Relaxed structures: Ti2Pt9Ge

One point defect at a time was put into Ti2Pt9Ge: Ti-on-Pt antisite (site 2 of 4); O interstitial. The perfect cell has 24 atoms. Its lattice was held, and the atoms relaxed.

Ti2Pt9Ge (P4/mmm), relaxed in r2SCAN+D3(BJ)-ATM:
{"group": "P4/mmm", "cell": {"a": 3.912, "c": 11.791}, "sites": [["Ge", "1a", 0, 0, 0], ["Pt", "1c", 0.5, 0.5, 0], ["Pt", "2e", 0, 0.5, 0.5], ["Pt", "2h", 0.5, 0.5, 0.3347], ["Pt", "4i", 0, 0.5, 0.1716], ["Ti", "2g", 0, 0, 0.3332]]}

A neutral Ti-on-Pt antisite (site 2 of 4) in Ti2Pt9Ge (P4/mmm), 24-atom cell, relaxed in r2SCAN:
{"group": "Fmmm", "cell": {"a": 7.839, "b": 7.839, "c": 23.634}, "sites": [["Ge", "8d", 0.25, 0, 0.25], ["Pt", "4b", 0, 0, 0.5], ["Pt", "8c", 0, 0.25, 0.25], ["Pt", "8e", 0.25, 0.25, 0], ["Pt", "8i", 0, 0, 0.1646], ["Pt", "8i", 0, 0, 0.3353], ["Pt", "16j", 0.25, 0.25, 0.1642], ["Pt", "16m", 0, 0.2396, 0.0824], ["Ti", "4a", 0, 0, 0], ["Ti", "16n", 0.2425, 0, 0.4156]]}

A neutral Ti-on-Pt antisite (site 2 of 4) in Ti2Pt9Ge (P4/mmm), 24-atom cell, relaxed in PBEsol:
{"group": "Fmmm", "cell": {"a": 7.799, "b": 7.799, "c": 23.5}, "sites": [["Ge", "8d", 0.25, 0, 0.25], ["Pt", "4b", 0, 0, 0.5], ["Pt", "8c", 0, 0.25, 0.25], ["Pt", "8e", 0.25, 0.25, 0], ["Pt", "8i", 0, 0, 0.1644], ["Pt", "8i", 0, 0, 0.3352], ["Pt", "16j", 0.25, 0.25, 0.1643], ["Pt", "16m", 0, 0.241, 0.0824], ["Ti", "4a", 0, 0, 0], ["Ti", "16n", 0.2438, 0, 0.4158]]}

A neutral Ti-on-Pt antisite (site 2 of 4) in Ti2Pt9Ge (P4/mmm), 24-atom cell, relaxed in r2SCAN+D3(BJ)-ATM:
{"group": "Fmmm", "cell": {"a": 7.824, "b": 7.824, "c": 23.582}, "sites": [["Ge", "8d", 0.25, 0, 0.25], ["Pt", "4b", 0, 0, 0.5], ["Pt", "8c", 0, 0.25, 0.25], ["Pt", "8e", 0.25, 0.25, 0], ["Pt", "8i", 0, 0, 0.1647], ["Pt", "8i", 0, 0, 0.3352], ["Pt", "16j", 0.25, 0.25, 0.1643], ["Pt", "16m", 0, 0.2398, 0.0824], ["Ti", "4a", 0, 0, 0], ["Ti", "16n", 0.2427, 0, 0.4156]]}

A neutral O interstitial in Ti2Pt9Ge (P4/mmm), 24-atom cell, relaxed in r2SCAN:
{"group": "I4mm", "cell": {"a": 5.543, "c": 23.634}, "sites": [["Ge", "4b", 0, 0.5, 0.4936], ["O", "2a", 0, 0, 0.0613], ["Pt", "2a", 0, 0, 0.1756], ["Pt", "2a", 0, 0, 0.3302], ["Pt", "2a", 0, 0, 0.5024], ["Pt", "2a", 0, 0, 0.6729], ["Pt", "2a", 0, 0, 0.8331], ["Pt", "2a", 0, 0, 0.9798], ["Pt", "8c", 0.2431, 0.2431, 0.4095], ["Pt", "8c", 0.2431, 0.2431, 0.5962], ["Pt", "8c", 0.2483, 0.2483, 0.7527], ["Ti", "4b", 0, 0.5, 0.1714], ["Ti", "4b", 0, 0.5, 0.3324]]}

A neutral O interstitial in Ti2Pt9Ge (P4/mmm), 24-atom cell, relaxed in PBEsol:
{"group": "I4mm", "cell": {"a": 5.515, "c": 23.5}, "sites": [["Ge", "4b", 0, 0.5, 0.4983], ["O", "2a", 0, 0, 0.0605], ["Pt", "2a", 0, 0, 0.1745], ["Pt", "2a", 0, 0, 0.33], ["Pt", "2a", 0, 0, 0.5013], ["Pt", "2a", 0, 0, 0.6733], ["Pt", "2a", 0, 0, 0.833], ["Pt", "2a", 0, 0, 0.9789], ["Pt", "8c", 0.2417, 0.2417, 0.595], ["Pt", "8c", 0.2428, 0.2428, 0.4094], ["Pt", "8c", 0.2487, 0.2487, 0.7524], ["Ti", "4b", 0, 0.5, 0.1712], ["Ti", "4b", 0, 0.5, 0.3329]]}

A neutral O interstitial in Ti2Pt9Ge (P4/mmm), 24-atom cell, relaxed in r2SCAN+D3(BJ)-ATM:
{"group": "I4mm", "cell": {"a": 5.532, "c": 23.582}, "sites": [["Ge", "4b", 0, 0.5, 0.4942], ["O", "2a", 0, 0, 0.0614], ["Pt", "2a", 0, 0, 0.1754], ["Pt", "2a", 0, 0, 0.3302], ["Pt", "2a", 0, 0, 0.5022], ["Pt", "2a", 0, 0, 0.6729], ["Pt", "2a", 0, 0, 0.8331], ["Pt", "2a", 0, 0, 0.9798], ["Pt", "8c", 0.2429, 0.2429, 0.5959], ["Pt", "8c", 0.2431, 0.2431, 0.4095], ["Pt", "8c", 0.2483, 0.2483, 0.7527], ["Ti", "4b", 0, 0.5, 0.1713], ["Ti", "4b", 0, 0.5, 0.3325]]}
